Relaxed surfaces of Al3Au4Cu2 (Imm2)

Miller indices refer to the conventional cell with roughly a = 9.9 Å, b = 3.2 Å, c = 8.5 Å. A slab's termination, or an adsorbate's site, needn't be the most stable one. Unless it was free, the lattice is the bulk crystal's, which may come from another functional.

A (310) slab with H added as an adsorbate (12 Al, 16 Au, 8 Cu and 1 H atoms), relaxed in r2SCAN with the first 18 atoms held:
37
Lattice="8.1325 0 0 -3.7453 7.2188 0 0 0 21.325" pbc="T T F"
Au 0.718 1.269 5.83
Au -0.557 3.83 5.764
Au 4.694 3.763 5.812
Cu 3.396 1.465 5.948
Al 2.075 3.738 5.9
Al -1.851 6.149 5.931
Al 6.104 1.439 6.001
Au 0.918 6.322 5.976
Cu 3.607 6.267 6.085
Al 0.045 0.282 8.182
Au 2.829 0.259 8.247
Cu 1.444 2.544 8.238
Al 4.139 2.551 8.203
Au 2.682 4.838 8.212
Al 0.085 4.858 8.158
Cu 5.573 0.206 8.253
Au -2.547 5.145 8.345
Au 6.81 2.52 8.427
Au 0.706 6.204 10.388
Au 0.588 1.619 10.541
Au 3.605 6.33 10.541
Al 5.904 1.326 10.634
Cu 3.25 1.463 10.564
Cu -0.709 4.005 10.565
Au 4.707 3.642 10.657
Al 2.014 3.87 10.67
Al -1.903 6.337 10.676
Al 0.117 5.039 12.819
Cu -2.621 5.126 12.841
Al -0.09 0.308 12.882
Al 4.008 2.479 12.92
Cu 1.346 2.619 12.878
Au -1.332 2.745 12.858
Au 2.527 0.204 12.978
Au 5.387 0.226 12.995
Au 2.767 4.761 13.161
H 4.2 5.658 13.825

A (310) slab with H added as an adsorbate (12 Al, 16 Au, 8 Cu and 1 H atoms), relaxed in r2SCAN with the first 18 atoms held:
37
Lattice="8.1325 0 0 -3.7453 7.2188 0 0 0 21.325" pbc="T T F"
Au 0.718 1.269 5.83
Au -0.557 3.83 5.764
Au 4.694 3.763 5.812
Cu 3.396 1.465 5.948
Al 2.075 3.738 5.9
Al -1.851 6.149 5.931
Al 6.104 1.439 6.001
Au 0.918 6.322 5.976
Cu 3.607 6.267 6.085
Al 0.045 0.282 8.182
Au 2.829 0.259 8.247
Cu 1.444 2.544 8.238
Al 4.139 2.551 8.203
Au 2.682 4.838 8.212
Al 0.085 4.858 8.158
Cu 5.573 0.206 8.253
Au -2.547 5.145 8.345
Au 6.81 2.52 8.427
Au 0.747 6.219 10.389
Au 3.639 6.352 10.46
Cu 3.233 1.455 10.557
Au 0.556 1.671 10.62
Au 4.672 3.616 10.618
Cu -0.778 4.074 10.598
Al -1.875 6.433 10.613
Al 5.895 1.321 10.683
Al 1.987 3.854 10.657
Cu -2.602 5.141 12.655
Al 0.08 5.218 12.815
Al 7.865 0.161 12.899
Al 3.893 2.559 12.905
Au 6.686 2.656 12.862
Au 2.336 0.299 12.99
Cu 1.26 2.806 12.963
Au 2.825 4.948 12.992
Au 5.198 0.256 13.136
H -0.117 3.535 13.791

A (310) slab with H added as an adsorbate (12 Al, 16 Au, 8 Cu and 1 H atoms), relaxed in r2SCAN with the first 18 atoms held:
37
Lattice="8.1325 0 0 -3.7453 7.2188 0 0 0 21.325" pbc="T T F"
Au 0.718 1.269 5.83
Au -0.557 3.83 5.764
Au 4.694 3.763 5.812
Cu 3.396 1.465 5.948
Al 2.075 3.738 5.9
Al -1.851 6.149 5.931
Al 6.104 1.439 6.001
Au 0.918 6.322 5.976
Cu 3.607 6.267 6.085
Al 0.045 0.282 8.182
Au 2.829 0.259 8.247
Cu 1.444 2.544 8.238
Al 4.139 2.551 8.203
Au 2.682 4.838 8.212
Al 0.085 4.858 8.158
Cu 5.573 0.206 8.253
Au -2.547 5.145 8.345
Au 6.81 2.52 8.427
Au 0.69 6.236 10.395
Au 3.569 6.348 10.447
Cu 3.26 1.506 10.553
Au 0.597 1.582 10.572
Al 2.034 3.863 10.598
Cu -0.658 3.987 10.595
Al 5.911 1.334 10.682
Au 4.768 3.668 10.688
Al -1.928 6.28 10.693
Cu 1.445 2.706 12.796
Al 0.253 5.114 12.818
Al 7.994 0.069 12.878
Au 2.469 0.239 12.94
Au -1.267 2.547 12.882
Al 4.037 2.484 12.925
Cu -2.425 5.022 12.89
Au 2.946 4.861 13.036
Au 5.325 0.176 13.138
H -1.172 4.183 13.788

A (310) slab (12 Al, 16 Au and 8 Cu atoms), relaxed in r2SCAN with the first 18 atoms held:
36
Lattice="8.1325 0 0 -3.7453 7.2188 0 0 0 21.325" pbc="T T F"
Au 0.718 1.269 5.83
Au -0.557 3.83 5.764
Au 4.694 3.763 5.812
Cu 3.396 1.465 5.948
Al 2.075 3.738 5.9
Al -1.851 6.149 5.931
Al 6.104 1.439 6.001
Au 0.918 6.322 5.976
Cu 3.607 6.267 6.085
Al 0.045 0.282 8.182
Au 2.829 0.259 8.247
Cu 1.444 2.544 8.238
Al 4.139 2.551 8.203
Au 2.682 4.838 8.212
Al 0.085 4.858 8.158
Cu 5.573 0.206 8.253
Au -2.547 5.145 8.345
Au 6.81 2.52 8.427
Au 0.719 6.219 10.398
Au 3.614 6.355 10.48
Cu 3.221 1.467 10.586
Au 0.554 1.658 10.587
Au 4.664 3.635 10.61
Al 1.975 3.87 10.639
Cu -0.775 4.061 10.57
Al -1.898 6.411 10.638
Al 5.893 1.339 10.67
Cu -2.626 5.119 12.728
Al 0.06 5.11 12.827
Al 7.902 0.202 12.899
Al 3.959 2.591 12.921
Cu 1.336 2.724 12.892
Au -1.344 2.753 12.856
Au 2.387 0.25 12.995
Au 2.776 4.93 13.018
Au 5.256 0.305 13.065
